Relaxed structures from a DFT study of these cases:
- a regular Si-Si bond with added H near the interface of SiO2 on Si(001) (model 2)
- a regular Si-Si bond near the interface of SiO2 on Si(001) (model 2)

They can include metastable forms and reference structures, such as a clean host or a free molecule. Learned potentials proposed many of the starting structures, and made any amorphous part.

A periodic cell (H7O84Si167, charge +1), relaxed in r2SCAN:
258
Lattice="12.1738 0 0 0 12.1738 0 0.0833 -0.0539 29.9199" pbc="T T T"
H 12.121 8.188 0.056
Si 9.065 6.955 0.21
Si 7.027 10.753 0.545
Si 4.104 5.254 0.669
O 7.85 7.943 0.66
Si 0.931 0.416 0.823
O 8.597 5.584 0.933
H 3.521 1.235 1.126
Si 10.056 3.014 1.087
O 3.867 6.806 1.057
Si 11.162 7.761 1.09
O 2.042 11.429 1.141
Si 4.907 1.763 1.22
Si 0.02 4.1 1.216
Si 10.907 11.65 1.262
Si 7.315 8.847 1.94
O 2.985 9.106 1.884
Si 6.144 0.059 2.215
Si 8.73 4.595 2.232
Si 1.13 2.342 2.3
Si 4.734 3.763 2.37
Si 3.539 7.657 2.412
Si 9.917 1.158 2.482
Si 12.053 6.072 2.46
Si 10.991 9.66 2.465
Si 2.511 10.57 2.452
Si 6.735 4.277 3.534
Si 5.586 8.006 3.506
Si 7.926 0.667 3.636
Si 9.03 9.193 3.62
Si 4.35 11.502 3.615
Si 2.955 3.011 3.68
Si 1.794 6.681 3.701
Si 10.272 5.463 3.819
Si 0.634 10.228 3.827
Si 11.643 1.819 3.875
Si 6.127 6.131 4.895
Si 3.675 1.169 4.976
Si 7.305 2.484 4.99
Si 9.637 7.354 5.042
Si 4.937 9.72 5.016
Si 8.49 10.999 5.016
Si 2.39 4.845 5.05
Si 0.046 12.112 5.128
Si 10.969 3.662 5.158
Si 1.221 8.435 5.166
Si 4.289 5.485 6.307
Si 1.892 0.569 6.417
Si 5.484 1.836 6.351
Si 9.109 3.04 6.425
Si 7.854 6.708 6.402
Si 11.499 7.892 6.43
Si 3.102 9.098 6.402
Si 6.703 10.367 6.405
Si 10.333 11.544 6.402
Si 0.615 4.276 6.484
Si 6.096 0.02 7.74
Si 4.88 3.666 7.716
Si 3.68 7.277 7.745
Si 9.737 1.199 7.76
Si 1.248 2.404 7.77
Si 8.498 4.879 7.763
Si 12.141 6.095 7.816
Si 7.278 8.536 7.766
Si 10.936 9.732 7.778
Si 2.483 10.925 7.773
Si 7.922 0.594 9.113
Si 11.582 1.784 9.117
Si 3.065 3.044 9.114
Si 6.687 4.256 9.125
Si 1.832 6.719 9.118
Si 5.465 7.922 9.132
Si 9.107 9.125 9.123
Si 0.619 10.338 9.111
Si 4.292 11.577 9.12
Si 10.317 5.467 9.152
Si 3.669 1.21 10.49
Si 7.293 2.401 10.47
Si 10.942 3.606 10.462
Si 2.441 4.881 10.456
Si 6.099 6.105 10.477
Si 9.723 7.321 10.488
Si 1.225 8.54 10.502
Si 4.871 9.762 10.49
Si 8.525 10.951 10.487
Si 12.194 12.138 10.507
Si 9.121 2.975 11.824
Si 0.599 4.254 11.784
Si 4.274 5.486 11.815
Si 11.542 7.946 11.848
Si 6.696 10.375 11.842
Si 1.858 0.572 11.868
Si 5.487 1.798 11.863
Si 7.912 6.735 11.856
Si 3.043 9.191 11.862
Si 10.359 11.512 11.866
Si 1.249 2.447 13.133
Si 8.501 4.839 13.113
Si 12.123 6.078 13.123
Si 3.691 7.342 13.136
Si 9.711 1.141 13.21
Si 4.91 3.662 13.172
Si 7.349 8.605 13.219
Si 10.976 9.727 13.316
Si 2.433 10.951 13.341
Si 6.034 12.133 13.261
Si 11.6 1.801 14.444
Si 1.804 6.73 14.369
Si 3.088 3.034 14.488
Si 6.739 4.265 14.542
Si 10.285 5.441 14.486
Si 5.518 7.959 14.511
Si 7.867 0.529 14.596
Si 9.13 9.19 14.705
Si 4.265 11.509 14.744
Si 0.591 10.368 14.751
Si 2.552 4.973 15.678
Si 10.97 3.598 15.783
Si 6.342 6.202 15.82
Si 7.393 2.439 15.869
Si 9.367 7.138 15.873
Si 1.178 8.373 15.945
Si 12.152 0.156 16.017
Si 3.663 1.286 15.959
Si 4.858 9.576 16.104
Si 8.483 11.001 16.158
O 7.859 6.665 16.459
Si 0.634 4.448 16.933
Si 4.217 6.026 17.03
Si 11.511 7.24 17.019
Si 10.099 0.295 17.238
Si 5.552 1.977 17.208
Si 9.346 2.615 17.194
Si 1.801 0.901 17.35
Si 3.22 8.219 17.273
Si 6.74 9.968 17.537
O 12.162 5.851 17.576
O 5.308 3.332 18.078
H 2.172 11.939 18.232
O 5.964 0.838 18.286
Si 1.462 2.982 18.52
O 9.139 3.386 18.653
Si 4.261 4.396 18.701
O 11.46 7.94 18.667
O 2.943 8.522 18.877
Si 5.994 11.589 19.035
O 2.884 3.604 19.05
O 10.055 10.113 19.057
H 0.134 7.817 19.151
O 8.868 7.827 19.349
Si 7.288 8.393 19.32
Si 10.519 11.654 19.371
O 6.245 7.148 19.513
Si 10.222 8.641 19.616
O 4.512 11.296 19.637
O 0.461 2.921 19.795
O 12.079 11.688 19.855
O 4.879 4.937 20.093
Si 8.897 3.196 20.249
O 7.032 11.676 20.281
O 7.911 1.941 20.478
Si 2.903 8.32 20.483
H 7.179 9.198 20.558
O 9.624 12.132 20.633
Si 5.366 6.365 20.657
O 2.335 0.027 20.82
O 1.341 7.916 20.828
Si 8.117 0.434 21.024
O 10.304 2.857 20.967
O 8.231 4.486 20.973
O 4.025 7.25 20.972
O 10.944 8.652 21.033
Si 3.64 11.242 20.994
Si 11.889 2.741 21.209
O 3.169 9.713 21.228
Si 0.758 12.102 21.187
O 0.164 1.301 21.786
O 11.703 6.368 21.827
Si 12.184 7.899 21.79
O 6.304 6.004 21.933
O 4.553 11.663 22.243
O 0.122 3.848 22.293
Si 7.332 4.788 22.308
O 0.642 10.955 22.292
H 7.958 0.336 22.476
O 6.581 3.415 22.742
Si 12.007 5.268 22.974
O 0.156 8.631 23.216
O 8.25 5.231 23.57
Si 12.23 10.222 23.59
O 4.971 1.561 23.715
O 1.151 5.795 23.717
Si 4.602 -0.003 23.776
O 10.709 10.732 23.792
O 10.81 5.292 24.032
Si 6.106 2.633 24.086
O 3.143 11.924 24.43
Si 9.411 4.784 24.62
O 5.713 11.397 24.637
O 9.533 3.171 24.718
O 7.323 1.841 24.82
O 8.205 10.63 24.766
O 0.967 10.519 24.891
O 3.242 5.234 25.002
O 5.625 6.338 24.96
O 6.317 8.873 24.952
Si 9.721 11.091 25.031
O 5.474 3.729 25.075
O 9.661 0.535 25.22
Si 1.66 5.411 25.194
Si 8.825 1.909 25.439
Si 6.728 10.383 25.357
Si 4.745 5.091 25.501
Si 2.396 10.993 25.514
O 0.977 3.983 25.597
Si 6.046 7.595 25.886
O 3.312 9.715 25.888
O 9.187 5.457 26.073
O 1.282 6.629 26.194
O 10.307 10.18 26.226
O 2.923 2.479 26.526
O 7.376 7.252 26.736
O 0.458 1.561 26.812
Si 1.385 2.916 26.758
O 4.843 7.897 26.922
O 2.162 11.77 26.906
O 8.761 2.227 27.017
O 6.679 10.53 26.985
O 4.724 5.151 27.115
H 3.624 2.618 27.173
Si 8.27 6.024 27.284
Si 3.73 8.995 27.29
O 12.017 8.507 27.492
Si 1.09 7.435 27.592
Si 11.128 9.878 27.576
Si 0.901 0.242 27.679
O 7.299 4.81 27.761
O 12.008 11.215 27.847
O 2.422 8.301 27.935
O 5.428 2.911 28.078
O 1.154 3.699 28.136
Si 5.765 4.503 28.155
O 5.505 0.289 28.263
O 4.424 10.047 28.321
Si 5.837 10.863 28.363
O 9.283 0.153 28.492
Si 8.872 1.721 28.534
O 9.153 6.588 28.523
O 0.914 6.28 28.73
O 10.005 9.79 28.764
Si 5.86 1.67 29.043
O 1.262 0.759 29.173
O 7.454 1.818 29.298
Si 1.309 4.789 29.297
O 9.873 2.652 29.395
O 5.487 5.124 29.611
Si 9.391 11.098 29.586
O 2.878 4.728 29.756

A periodic cell (H7O84Si167, charge +1), relaxed in r2SCAN:
258
Lattice="12.1738 0 0 0 12.1738 0 0.0833 -0.0539 29.9199" pbc="T T T"
H 12.121 8.185 0.056
Si 9.063 6.953 0.206
Si 7.027 10.753 0.542
Si 4.105 5.253 0.664
O 7.848 7.94 0.66
Si 0.931 0.415 0.817
O 8.596 5.582 0.931
H 3.523 1.234 1.12
Si 10.058 3.014 1.09
O 3.864 6.804 1.056
Si 11.159 7.759 1.088
O 2.041 11.428 1.14
Si 4.909 1.764 1.216
Si 0.021 4.101 1.215
Si 10.907 11.65 1.258
Si 7.313 8.846 1.937
O 2.982 9.104 1.886
Si 6.144 0.059 2.212
Si 8.729 4.594 2.23
Si 1.13 2.34 2.297
Si 4.734 3.763 2.367
Si 3.537 7.654 2.412
Si 9.917 1.155 2.482
Si 12.05 6.071 2.46
Si 10.989 9.659 2.462
Si 2.509 10.569 2.451
Si 6.734 4.274 3.533
Si 5.584 8.003 3.505
Si 7.926 0.665 3.635
Si 9.028 9.19 3.619
Si 4.35 11.5 3.612
Si 2.954 3.009 3.678
Si 1.791 6.678 3.701
Si 10.27 5.46 3.819
Si 0.632 10.226 3.825
Si 11.643 1.816 3.874
Si 6.124 6.128 4.895
Si 3.673 1.167 4.974
Si 7.303 2.48 4.99
Si 2.387 4.841 5.049
Si 9.634 7.352 5.042
Si 4.934 9.717 5.013
Si 8.487 10.995 5.016
Si 0.044 12.109 5.127
Si 10.967 3.658 5.158
Si 1.217 8.432 5.165
Si 5.482 1.83 6.35
Si 4.286 5.48 6.307
Si 1.89 0.565 6.416
Si 9.106 3.035 6.426
Si 7.851 6.704 6.403
Si 11.496 7.889 6.43
Si 3.099 9.095 6.401
Si 6.699 10.361 6.404
Si 10.33 11.541 6.401
Si 0.613 4.272 6.484
Si 6.091 0.012 7.739
Si 4.876 3.659 7.717
Si 3.676 7.272 7.744
Si 9.733 1.194 7.761
Si 1.245 2.399 7.77
Si 8.493 4.874 7.765
Si 12.137 6.09 7.815
Si 7.273 8.531 7.767
Si 10.932 9.729 7.779
Si 2.48 10.921 7.772
Si 7.916 0.584 9.113
Si 11.58 1.777 9.117
Si 3.062 3.035 9.116
Si 6.681 4.25 9.127
Si 1.829 6.715 9.118
Si 5.459 7.917 9.133
Si 9.103 9.121 9.123
Si 0.617 10.333 9.11
Si 4.288 11.57 9.121
Si 10.314 5.461 9.152
Si 3.662 1.2 10.494
Si 7.284 2.39 10.468
Si 10.938 3.598 10.463
Si 2.438 4.874 10.454
Si 6.09 6.099 10.48
Si 9.718 7.316 10.486
Si 1.223 8.536 10.502
Si 4.867 9.756 10.493
Si 8.521 10.944 10.492
Si 12.191 12.132 10.509
Si 9.114 2.958 11.816
Si 0.599 4.246 11.783
Si 4.263 5.481 11.822
Si 11.539 7.941 11.844
Si 6.692 10.367 11.847
Si 1.853 0.558 11.877
Si 5.479 1.787 11.867
Si 7.905 6.73 11.852
Si 3.038 9.187 11.867
Si 10.359 11.503 11.87
Si 1.246 2.439 13.136
Si 8.487 4.821 13.092
Si 12.121 6.072 13.115
Si 3.681 7.34 13.145
Si 9.705 1.131 13.213
Si 4.899 3.653 13.176
Si 7.342 8.596 13.224
Si 10.974 9.716 13.32
Si 6.029 12.125 13.268
Si 2.425 10.937 13.358
Si 11.601 1.785 14.446
Si 1.785 6.742 14.378
Si 3.08 3.021 14.501
Si 6.733 4.259 14.534
Si 10.273 5.428 14.45
Si 5.51 7.957 14.518
Si 7.865 0.513 14.603
Si 9.128 9.179 14.706
Si 0.582 10.341 14.773
Si 4.262 11.499 14.755
Si 2.57 4.993 15.668
Si 10.941 3.594 15.761
Si 6.338 6.192 15.817
Si 9.367 7.103 15.84
Si 7.395 2.439 15.858
Si 12.14 0.138 16.025
Si 3.667 1.276 15.98
Si 1.166 8.345 15.999
Si 4.855 9.569 16.119
Si 8.48 10.985 16.169
O 7.86 6.643 16.439
Si 0.675 4.331 16.862
Si 4.222 6.023 17.051
Si 11.425 7.334 17.103
Si 5.571 1.977 17.215
Si 9.342 2.601 17.199
Si 10.093 0.283 17.253
Si 3.225 8.219 17.317
Si 1.806 0.836 17.364
Si 6.739 9.949 17.549
O 12.156 5.78 17.683
O 5.325 3.326 18.095
H 2.185 11.861 18.224
O 6.028 0.842 18.275
Si 1.479 2.916 18.517
O 11.272 7.825 18.641
O 9.154 3.384 18.654
Si 4.265 4.381 18.711
H 12.075 5.743 18.651
O 3.01 8.529 18.917
O 2.886 3.571 19.026
O 10.08 10.111 19.032
Si 6.025 11.592 19.028
Si 7.216 8.4 19.386
Si 10.537 11.631 19.38
O 6.238 7.087 19.488
O 8.786 7.919 19.532
Si 10.239 8.623 19.597
O 4.537 11.347 19.629
O 0.432 3.013 19.756
O 12.102 11.706 19.844
O 4.842 4.919 20.118
Si 8.905 3.181 20.252
O 7.075 11.655 20.264
O 7.93 1.921 20.475
Si 2.948 8.333 20.529
H 6.902 9.198 20.592
Si 5.37 6.345 20.666
O 9.658 12.123 20.65
O 2.358 0.031 20.808
O 1.438 7.915 20.939
Si 8.145 0.414 21.026
O 10.315 2.851 20.967
O 8.241 4.469 20.975
O 4.071 7.26 21.012
O 10.986 8.706 21.012
Si 3.678 11.268 20.994
Si 11.902 2.766 21.195
O 3.248 9.737 21.246
Si 0.782 12.108 21.176
O 0.22 1.336 21.743
O 11.715 6.39 21.791
Si 12.207 7.93 21.752
O 6.317 5.983 21.931
O 4.587 11.723 22.236
O 0.131 3.877 22.271
Si 7.341 4.771 22.31
O 0.653 10.983 22.298
H 7.968 0.32 22.476
O 6.588 3.397 22.739
Si 12.009 5.303 22.95
O 0.14 8.64 23.206
O 8.248 5.216 23.578
Si 12.227 10.223 23.579
O 1.149 5.81 23.713
Si 4.607 0.015 23.783
O 4.962 1.582 23.761
O 10.712 10.752 23.787
O 10.807 5.309 24.004
Si 6.117 2.641 24.099
O 3.144 11.914 24.414
Si 9.424 4.788 24.616
O 5.716 11.41 24.642
O 9.557 3.175 24.721
O 7.338 1.851 24.825
O 8.209 10.644 24.768
O 0.964 10.517 24.887
O 3.24 5.22 24.993
O 5.608 6.362 24.953
O 6.321 8.887 24.951
Si 9.728 11.099 25.029
O 5.505 3.757 25.08
O 9.673 0.541 25.23
Si 1.659 5.414 25.185
Si 8.841 1.917 25.442
Si 6.733 10.395 25.357
Si 4.744 5.104 25.496
Si 2.394 10.99 25.502
O 0.97 3.989 25.592
Si 6.048 7.608 25.883
O 3.311 9.715 25.886
O 9.201 5.459 26.071
O 1.294 6.629 26.195
O 10.311 10.18 26.22
O 2.921 2.489 26.52
O 7.383 7.253 26.72
O 0.457 1.565 26.81
Si 1.381 2.922 26.752
O 4.856 7.913 26.932
O 2.163 11.775 26.892
O 8.773 2.239 27.02
O 6.682 10.537 26.987
O 4.722 5.164 27.112
H 3.62 2.624 27.169
Si 8.275 6.027 27.274
Si 3.732 9.003 27.29
O 12.023 8.508 27.491
Si 1.097 7.437 27.589
Si 11.133 9.88 27.569
Si 0.904 0.243 27.671
O 7.299 4.816 27.753
O 12.01 11.218 27.843
O 2.428 8.303 27.936
O 5.427 2.919 28.074
O 1.151 3.701 28.133
Si 5.764 4.512 28.147
O 5.509 0.298 28.261
O 4.42 10.061 28.32
Si 5.836 10.871 28.36
O 9.279 0.156 28.491
Si 8.875 1.726 28.534
O 9.15 6.59 28.52
O 0.918 6.283 28.73
O 10.008 9.792 28.759
Si 5.863 1.679 29.038
O 1.267 0.756 29.168
O 7.456 1.829 29.296
Si 1.31 4.791 29.292
O 9.879 2.65 29.399
O 5.489 5.128 29.607
Si 9.392 11.098 29.58
O 2.878 4.725 29.753

A periodic cell (H7O84Si167, charge +1), relaxed in r2SCAN:
258
Lattice="12.1738 0 0 0 12.1738 0 0.0833 -0.0539 29.9199" pbc="T T T"
H 12.129 8.176 0.054
Si 9.074 6.953 0.212
Si 7.03 10.749 0.534
Si 4.104 5.248 0.666
O 7.855 7.937 0.658
Si 0.933 0.41 0.819
O 8.604 5.578 0.927
H 3.526 1.231 1.115
Si 10.062 3.01 1.088
O 3.853 6.798 1.054
Si 11.169 7.757 1.091
O 2.043 11.424 1.14
Si 4.91 1.761 1.219
Si 0.025 4.099 1.214
Si 10.91 11.645 1.26
Si 7.315 8.844 1.935
O 2.982 9.1 1.884
Si 6.147 0.053 2.208
Si 8.733 4.591 2.228
Si 1.133 2.337 2.296
Si 4.735 3.759 2.369
Si 3.537 7.65 2.411
Si 9.919 1.152 2.48
Si 12.055 6.067 2.462
Si 10.994 9.656 2.464
Si 2.512 10.565 2.452
Si 6.737 4.273 3.531
Si 5.586 8 3.5
Si 7.928 0.661 3.632
Si 9.031 9.188 3.617
Si 4.353 11.496 3.611
Si 2.955 3.005 3.679
Si 1.795 6.676 3.704
Si 10.273 5.458 3.818
Si 0.636 10.224 3.827
Si 11.646 1.814 3.873
Si 6.127 6.126 4.892
Si 3.676 1.162 4.973
Si 7.306 2.478 4.987
Si 2.39 4.838 5.05
Si 9.637 7.35 5.041
Si 4.937 9.712 5.012
Si 8.49 10.993 5.014
Si 0.047 12.107 5.127
Si 10.97 3.656 5.156
Si 1.22 8.43 5.167
Si 5.485 1.829 6.347
Si 4.29 5.479 6.305
Si 1.893 0.563 6.415
Si 9.109 3.033 6.422
Si 7.854 6.703 6.4
Si 11.499 7.887 6.43
Si 3.102 9.093 6.401
Si 6.702 10.359 6.401
Si 10.333 11.54 6.401
Si 0.615 4.27 6.484
Si 6.093 0.011 7.735
Si 4.879 3.659 7.713
Si 3.678 7.27 7.743
Si 9.736 1.193 7.759
Si 1.248 2.398 7.769
Si 8.498 4.873 7.761
Si 12.14 6.089 7.815
Si 7.277 8.53 7.764
Si 10.936 9.728 7.778
Si 2.482 10.919 7.772
Si 7.918 0.584 9.108
Si 11.582 1.777 9.115
Si 3.065 3.038 9.114
Si 6.686 4.248 9.121
Si 1.831 6.712 9.12
Si 5.463 7.916 9.129
Si 9.106 9.119 9.121
Si 0.619 10.331 9.111
Si 4.29 11.572 9.119
Si 10.316 5.46 9.151
Si 3.666 1.205 10.491
Si 7.285 2.389 10.464
Si 10.941 3.598 10.46
Si 2.438 4.872 10.457
Si 6.097 6.097 10.472
Si 9.723 7.316 10.486
Si 1.224 8.533 10.504
Si 4.866 9.756 10.487
Si 8.524 10.945 10.486
Si 12.193 12.132 10.507
Si 9.114 2.96 11.81
Si 0.596 4.247 11.788
Si 4.273 5.48 11.814
Si 7.909 6.727 11.848
Si 6.692 10.368 11.836
Si 1.856 0.567 11.871
Si 5.481 1.795 11.867
Si 11.542 7.936 11.851
Si 3.042 9.184 11.865
Si 10.36 11.503 11.866
Si 1.243 2.438 13.139
Si 8.498 4.823 13.091
Si 12.119 6.069 13.129
Si 3.687 7.332 13.138
Si 9.711 1.135 13.206
Si 4.9 3.66 13.179
Si 7.343 8.598 13.211
Si 10.979 9.722 13.318
Si 2.426 10.944 13.344
Si 6.028 12.125 13.258
Si 1.801 6.731 14.374
Si 11.593 1.79 14.454
Si 3.074 3.039 14.498
Si 6.742 4.268 14.532
Si 10.269 5.417 14.467
Si 5.519 7.95 14.511
Si 7.862 0.525 14.588
Si 9.13 9.157 14.69
Si 4.26 11.507 14.745
Si 0.594 10.351 14.764
Si 2.53 4.977 15.695
Si 10.97 3.593 15.786
Si 6.354 6.2 15.825
Si 7.393 2.44 15.855
Si 9.395 7.11 15.857
Si 12.147 0.143 16.026
Si 3.654 1.284 15.959
Si 1.165 8.352 15.959
Si 4.83 9.559 16.103
Si 8.498 10.986 16.134
O 7.869 6.662 16.477
Si 0.603 4.483 16.965
Si 4.214 6.029 17.029
Si 11.496 7.287 17.089
Si 5.548 1.995 17.189
Si 9.345 2.599 17.188
Si 10.094 0.256 17.259
Si 3.198 8.211 17.299
Si 1.789 0.915 17.351
Si 6.721 10.013 17.507
O 12.105 5.858 17.612
O 5.301 3.336 18.081
H 2.147 11.956 18.241
O 5.999 0.857 18.256
Si 1.454 3.001 18.527
O 11.339 8.095 18.512
O 9.126 3.399 18.64
Si 4.256 4.405 18.702
O 2.99 8.51 18.911
Si 5.978 11.628 19.032
O 2.88 3.616 19.064
Si 7.177 8.488 19.32
O 9.766 10.103 19.264
Si 10.407 11.622 19.422
O 6.286 7.148 19.536
O 8.857 7.763 19.48
Si 10.347 8.665 19.591
O 4.485 11.362 19.605
H 8.843 6.808 19.67
O 0.464 2.902 19.81
O 11.972 11.564 19.887
O 4.901 4.941 20.092
Si 8.89 3.217 20.235
O 7.001 11.717 20.29
O 7.854 2.01 20.491
Si 2.943 8.322 20.519
H 7.175 9.242 20.586
O 9.576 0.07 20.662
Si 5.383 6.357 20.68
O 2.262 -0.006 20.762
O 8.257 4.55 20.943
Si 8.057 0.503 21.044
O 10.289 2.879 20.959
O 4.093 7.275 21.009
O 1.459 7.871 20.98
O 11.01 8.619 21.025
Si 3.61 11.276 20.963
Si 11.873 2.711 21.21
O 3.236 9.732 21.227
Si 0.697 12.038 21.173
O 0.096 1.244 21.753
O 11.716 6.327 21.822
Si 0.064 7.853 21.792
O 6.338 6.006 21.943
O 4.505 11.766 22.202
O 0.114 3.793 22.318
Si 7.368 4.793 22.315
O 0.656 10.911 22.303
H 7.878 0.404 22.492
O 6.632 3.414 22.745
Si 12.029 5.235 22.973
O 0.129 8.585 23.236
O 8.3 5.239 23.561
Si 12.231 10.175 23.597
O 4.98 1.587 23.734
O 1.186 5.757 23.698
Si 4.59 0.025 23.756
O 10.718 10.718 23.794
Si 6.136 2.638 24.093
O 10.849 5.281 24.053
O 3.143 11.932 24.428
Si 9.445 4.781 24.63
O 5.714 11.387 24.566
O 9.548 3.166 24.718
O 7.344 1.831 24.821
O 8.208 10.649 24.752
O 6.336 8.878 24.939
O 0.979 10.488 24.89
O 3.267 5.221 25.001
O 5.641 6.35 24.953
Si 9.729 11.086 25.029
O 5.523 3.749 25.076
O 9.685 0.531 25.223
Si 1.683 5.395 25.185
Si 6.725 10.397 25.327
Si 8.847 1.902 25.442
Si 4.771 5.099 25.501
Si 2.405 10.983 25.504
O 1.005 3.968 25.594
Si 6.067 7.605 25.881
O 3.34 9.716 25.871
O 9.204 5.453 26.078
O 1.294 6.617 26.176
O 10.3 10.166 26.225
O 2.94 2.466 26.554
O 7.398 7.256 26.726
O 0.474 1.549 26.804
Si 1.399 2.904 26.763
O 4.868 7.907 26.92
O 2.168 11.75 26.901
O 8.777 2.225 27.018
O 6.659 10.559 26.954
O 4.746 5.162 27.114
H 3.639 2.633 27.197
Si 8.287 6.029 27.285
Si 3.744 8.997 27.278
O 12.025 8.496 27.48
Si 1.101 7.427 27.574
Si 11.133 9.867 27.57
Si 0.909 0.228 27.673
O 7.314 4.818 27.769
O 12.01 11.206 27.835
O 2.433 8.297 27.909
O 5.44 2.92 28.081
O 1.146 3.689 28.136
Si 5.779 4.512 28.16
O 5.5 0.299 28.261
O 4.426 10.051 28.314
Si 5.836 10.874 28.348
O 9.289 0.146 28.488
Si 8.881 1.714 28.535
O 9.169 6.593 28.523
O 0.929 6.275 28.716
O 10.014 9.781 28.763
Si 5.866 1.675 29.044
O 1.266 0.745 29.167
O 7.461 1.814 29.294
Si 1.315 4.784 29.291
O 9.882 2.644 29.396
O 5.494 5.131 29.615
Si 9.398 11.09 29.582
O 2.886 4.715 29.742
